Relaxed surfaces of Al17P18H3 (Cm)

Miller indices refer to the conventional cell with roughly a = 20.2 Å, b = 11.6 Å, c = 9.3 Å, beta = 136.5°. A slab's termination, or an adsorbate's site, needn't be the most stable one. Unless it was free, the lattice is the bulk crystal's, which may come from another functional.

A (31-1) slab (34 Al, 6 H and 36 P atoms), relaxed in r2SCAN with the first 26 atoms held:
76
Lattice="9.2729 0 0 -3.9142 13.8624 0 0 0 23.8279" pbc="T T F"
H 0.131 0.771 10.069
Al 4.881 4.609 10.941
Al 1.054 5.383 10.945
P 2.133 7.504 10.948
P -1.685 8.257 10.941
Al 0.486 9.229 10.941
Al 5.918 9.945 10.938
P 2.998 12.829 10.943
Al 5.387 0.81 10.956
P 6.539 2.882 10.961
P 2.702 3.653 10.971
P -2.119 11.977 10.953
H -3.05 13.036 11.048
H 4.256 13.46 11.051
P 0.252 1.264 12.777
Al 7.323 6.878 12.84
P 4.064 0.592 12.903
Al 2.341 2.264 12.897
Al 7.971 2.993 12.891
P -0.306 5.167 12.882
P 5.139 5.962 12.882
Al 3.493 7.697 12.886
P 4.559 9.822 12.877
P 0.76 10.572 12.888
Al 2.91 11.533 12.929
Al -0.855 12.313 12.941
P 6.596 2.947 6.92
P 2.663 3.593 6.918
P 2.223 7.549 6.932
P -1.735 8.18 6.924
P -2.186 12.154 6.931
P 3.127 12.833 6.942
Al 5.862 0.863 7.53
Al 4.783 4.231 7.501
Al 1.47 5.464 7.511
Al 0.393 8.805 7.504
Al 6.357 10.056 7.509
Al 5.265 13.42 7.492
P 0.276 1.466 8.836
Al 2.473 2.409 8.948
Al 7.798 3.128 8.94
Al -1.953 6.97 8.937
Al 2.92 11.558 8.908
Al -0.91 12.318 8.905
P 4.05 0.594 8.987
P -0.325 5.213 8.992
P 5.143 5.989 9.001
Al 3.441 7.689 8.951
P 4.556 9.806 8.984
P 0.748 10.587 8.981
P -1.685 8.373 14.686
Al 0.041 0.095 14.809
P 6.552 2.882 14.827
P 2.748 3.643 14.803
P 2.083 7.478 14.794
P -2.276 12.143 14.828
P 3.217 12.923 14.828
Al 5.432 0.775 14.883
Al 4.918 4.645 14.899
Al 1.042 5.317 14.865
Al 0.511 9.281 14.882
Al 5.881 10.048 14.865
H -1.849 7.609 15.861
Al 2.369 1.867 16.294
Al 8.394 3.03 16.279
H -1.317 5.728 16.333
Al 3.824 7.731 16.33
Al 2.856 11.133 16.3
Al -0.469 12.386 16.307
P 4.201 0.606 16.883
P 0.272 1.159 16.907
P -0.157 5.12 16.884
P 4.657 9.813 16.856
P 0.724 10.502 16.877
P 4.76 5.746 16.984
H 6.055 6.272 17.228

A (30-1) slab (68 Al, 12 H and 72 P atoms), relaxed in r2SCAN with the first 76 atoms held:
152
Lattice="11.6387 0 0 0 19.1328 0 0 0 25.3549" pbc="T T F"
P 2.095 0.878 10.349
P 9.544 0.878 10.349
P 5.819 7.133 10.318
P 5.819 0.786 10.447
Al 1.958 3.265 10.444
Al 9.681 3.265 10.444
Al 5.819 9.457 10.45
Al 1.942 9.565 10.44
Al 9.697 9.565 10.44
P 1.943 13.536 10.435
P 9.696 13.536 10.435
P 5.819 13.561 10.439
Al 1.982 15.909 10.41
Al 9.657 15.909 10.41
Al 5.819 15.952 10.444
Al 5.819 3.16 10.507
P 1.953 7.176 10.464
P 9.685 7.176 10.464
H 0.983 0.468 11.117
H 10.656 0.468 11.117
Al 3.971 6.418 11.523
Al 7.667 6.418 11.523
Al 3.881 12.719 11.509
Al 7.758 12.719 11.509
Al 3.916 0 11.592
Al 7.722 0 11.592
P 0 3.972 11.579
P 3.891 4.019 11.577
P 7.747 4.019 11.577
Al 0 6.366 11.556
P 3.892 10.346 11.551
P 7.747 10.346 11.551
P 0 10.358 11.565
Al 0 12.743 11.556
P 0 16.53 11.57
P 3.877 16.757 11.555
P 7.762 16.757 11.555
H 0 17.938 11.68
P 0 0.742 13.675
P 3.725 13.62 13.707
P 7.914 13.62 13.707
P 3.866 0.785 13.822
P 7.773 0.785 13.822
Al 0 3.066 13.807
Al 3.878 3.174 13.798
Al 7.761 3.174 13.798
P 3.877 7.144 13.793
P 7.762 7.144 13.793
P 0 7.169 13.797
Al 3.838 9.517 13.767
Al 7.801 9.517 13.767
Al 0 9.561 13.802
P 0 13.527 13.804
Al 3.861 16.006 13.802
Al 7.777 16.006 13.802
Al 0 15.902 13.865
H 4.837 13.21 14.474
H 6.802 13.21 14.474
Al 1.848 0.027 14.881
Al 9.791 0.027 14.881
P 1.927 3.955 14.909
P 5.819 3.966 14.922
P 9.712 3.955 14.909
Al 1.939 6.328 14.867
Al 9.7 6.328 14.867
Al 5.819 6.352 14.914
P 5.819 10.139 14.928
P 1.942 10.365 14.912
P 9.696 10.365 14.912
Al 1.903 12.742 14.949
Al 9.736 12.742 14.949
P 5.819 16.714 14.936
P 1.928 16.76 14.934
P 9.711 16.76 14.934
Al 5.819 19.108 14.914
H 5.819 11.547 15.037
P 3.662 7.177 6.683
P 7.977 7.177 6.683
P 0 0.73 6.935
P 3.882 0.684 6.917
P 7.756 0.684 6.917
P 0 7.112 6.93
P 3.883 13.447 6.941
P 7.755 13.447 6.941
P 0 13.451 6.922
Al 3.791 2.83 7.545
Al 7.848 2.83 7.545
H 4.793 6.805 7.458
H 6.846 6.805 7.458
Al 0 2.878 7.612
Al 0 9.255 7.594
Al 3.858 9.263 7.562
Al 7.781 9.263 7.562
Al 0 15.593 7.575
Al 3.889 15.597 7.578
Al 7.75 15.597 7.578
Al 1.937 0.066 8.096
Al 5.819 0.086 8.148
Al 9.702 0.066 8.096
Al 5.819 12.821 8.144
Al 1.935 12.851 8.134
Al 9.703 12.851 8.134
P 5.819 3.819 8.177
P 1.933 4.074 8.166
P 9.705 4.074 8.166
Al 1.913 6.528 8.154
Al 9.725 6.528 8.154
P 1.934 10.423 8.187
P 5.819 10.368 8.192
P 9.705 10.423 8.187
P 1.94 16.766 8.162
P 5.819 16.778 8.175
P 9.699 16.766 8.162
H 5.819 5.225 8.34
P 2.079 7.239 17.079
P 9.559 7.239 17.079
P 1.949 0.802 17.154
P 5.819 0.803 17.165
P 9.69 0.802 17.154
Al 1.919 3.229 17.22
Al 5.819 3.24 17.227
Al 9.72 3.229 17.22
P 5.819 7.176 17.172
Al 1.971 9.676 17.228
Al 9.667 9.676 17.228
P 1.949 13.568 17.187
P 5.819 13.599 17.172
P 9.69 13.568 17.187
Al 1.943 16.019 17.237
Al 9.696 16.019 17.237
Al 5.819 9.612 17.295
Al 5.819 15.959 17.272
Al 3.924 5.982 17.778
Al 7.714 5.982 17.778
H 1.009 6.635 17.771
H 10.629 6.635 17.771
Al 0 12.403 17.776
Al 3.956 12.456 17.778
Al 7.682 12.456 17.778
Al 0 18.794 17.768
Al 3.873 18.769 17.757
Al 7.766 18.769 17.757
P 3.872 3.842 18.419
P 7.767 3.842 18.419
P 0 10.236 18.392
P 3.882 10.291 18.429
P 7.756 10.291 18.429
P 0 16.639 18.415
P 3.876 16.633 18.428
P 7.763 16.633 18.428
P 0 3.57 18.518
H 0 4.985 18.63

A (33-1) slab (68 Al, 12 H and 72 P atoms), relaxed in r2SCAN with the first 58 atoms held:
152
Lattice="11.6332 0 0 -0.0674 19.1327 0 0 0 26.2785" pbc="T T F"
Al 7.707 12.755 11.294
P -0.015 3.931 11.401
P 3.832 3.927 11.398
P 7.718 3.96 11.392
Al 3.793 6.3 11.367
Al 7.762 6.337 11.376
Al 11.591 6.325 11.39
P 3.821 10.338 11.387
P 11.583 10.317 11.394
P 7.722 10.355 11.39
Al 3.825 12.714 11.44
Al 11.568 12.702 11.39
P 11.566 16.489 11.397
P 3.81 16.733 11.41
P 7.678 16.683 11.376
Al 7.627 19.055 11.365
Al 3.783 -0.001 11.453
H 0.023 17.897 11.452
H 10.739 0.424 12.021
P 5.772 7.208 12.332
P 1.812 0.707 12.45
P 5.792 0.733 12.506
Al 1.918 3.031 12.516
Al 5.782 3.106 12.46
Al 9.659 3.217 12.529
P 1.894 7.135 12.511
P 9.665 7.128 12.535
Al 1.89 9.526 12.513
Al 9.641 9.517 12.513
Al 5.777 9.594 12.497
P 1.879 13.493 12.515
P 5.778 13.506 12.511
P 9.622 13.488 12.511
Al 1.923 15.868 12.545
Al 5.743 15.895 12.51
Al 9.573 15.86 12.532
P 9.517 0.83 12.6
H 5.881 6.798 13.679
P 1.904 3.921 14.736
Al 1.854 6.293 14.725
Al 1.921 12.708 14.735
Al 5.75 12.696 14.749
Al 9.586 12.671 14.727
P 1.881 16.726 14.749
P 9.613 16.709 14.746
Al 1.866 19.125 14.653
Al 5.727 19.073 14.749
P 5.793 3.727 14.756
P 9.67 3.971 14.77
H 5.883 5.135 14.811
Al 9.575 6.37 14.812
P 1.877 10.331 14.751
P 5.777 10.302 14.761
P 9.625 10.298 14.758
P 5.743 16.687 14.753
Al 9.617 19.085 14.799
H 4.898 6.795 15.38
P 11.564 13.578 15.691
H 5.77 11.327 7.638
P 5.775 9.914 7.785
P 1.925 3.883 7.864
P 5.79 3.86 7.885
P 9.657 3.876 7.862
P 1.898 10.215 7.883
P 9.649 10.195 7.879
P 5.731 16.61 7.885
P 1.874 16.651 7.883
P 9.635 16.663 7.873
H 6.773 12.996 8.427
Al 1.914 6.024 8.518
Al 5.787 6.014 8.525
Al 9.66 6.02 8.517
Al 9.712 12.344 8.481
Al 1.844 12.355 8.532
H 4.758 13.011 8.53
Al 1.899 18.794 8.531
Al 5.725 18.76 8.55
Al 9.602 18.791 8.554
P 0.001 0.902 8.961
Al 11.57 15.997 9.043
P 7.731 0.812 9.132
Al 3.852 3.261 9.089
Al 7.731 3.271 9.088
Al 11.609 3.34 9.067
P 3.841 7.171 9.14
P 7.732 7.17 9.131
P 11.601 7.172 9.133
Al 3.852 9.614 9.088
Al 7.695 9.608 9.096
Al 11.593 9.612 9.093
P 7.849 13.62 9.09
P 11.579 13.554 9.132
Al 3.793 16.046 9.114
Al 7.694 16.052 9.056
P 3.879 0.816 9.161
P 3.686 13.613 9.221
H 0.171 0.603 10.349
Al 11.602 3.109 15.837
P 7.609 7.065 15.819
Al 7.71 9.39 15.849
Al 11.579 9.46 15.794
Al 3.798 15.866 15.85
Al 7.679 15.874 15.846
Al 11.57 15.961 15.838
P 0.005 0.724 15.864
P 3.85 0.701 15.875
P 7.732 0.701 15.889
Al 3.8 3.069 15.864
Al 7.782 3.071 15.874
P 11.586 7.088 15.877
Al 3.814 9.555 15.87
P 3.828 13.478 15.88
P 7.693 13.483 15.885
P 3.674 7.164 15.982
H 0.056 13.19 17.054
P 3.848 3.923 18.111
P 7.726 3.939 18.11
P 11.604 3.933 18.106
Al 7.73 6.403 18.08
P -0.032 10.095 18.125
P 3.835 10.342 18.138
P 7.705 10.33 18.101
P 3.762 16.679 18.104
P 7.641 16.71 18.1
P 11.552 16.666 18.121
Al 7.717 0.005 18.192
Al 11.591 6.376 18.193
Al 3.726 12.817 18.242
Al 7.644 12.774 18.2
Al 3.781 19.11 18.175
Al 11.539 19.113 18.167
Al 3.844 6.354 18.252
H 0.145 11.505 18.279
Al 1.903 2.753 18.709
Al 5.794 2.753 18.7
Al 9.663 2.766 18.709
Al 5.77 9.145 18.696
Al 9.565 9.083 18.745
Al 1.851 15.42 18.726
Al 5.703 15.533 18.709
Al 9.576 15.579 18.744
Al 1.982 9.077 18.778
H 10.601 13.094 19.075
P 1.717 13.288 19.233
P 1.908 0.607 19.362
P 5.779 0.615 19.38
P 9.671 0.617 19.359
P 1.898 6.938 19.434
P 9.637 6.944 19.393
P 5.812 6.998 19.358
P 5.712 13.391 19.37
P 9.366 13.51 19.65
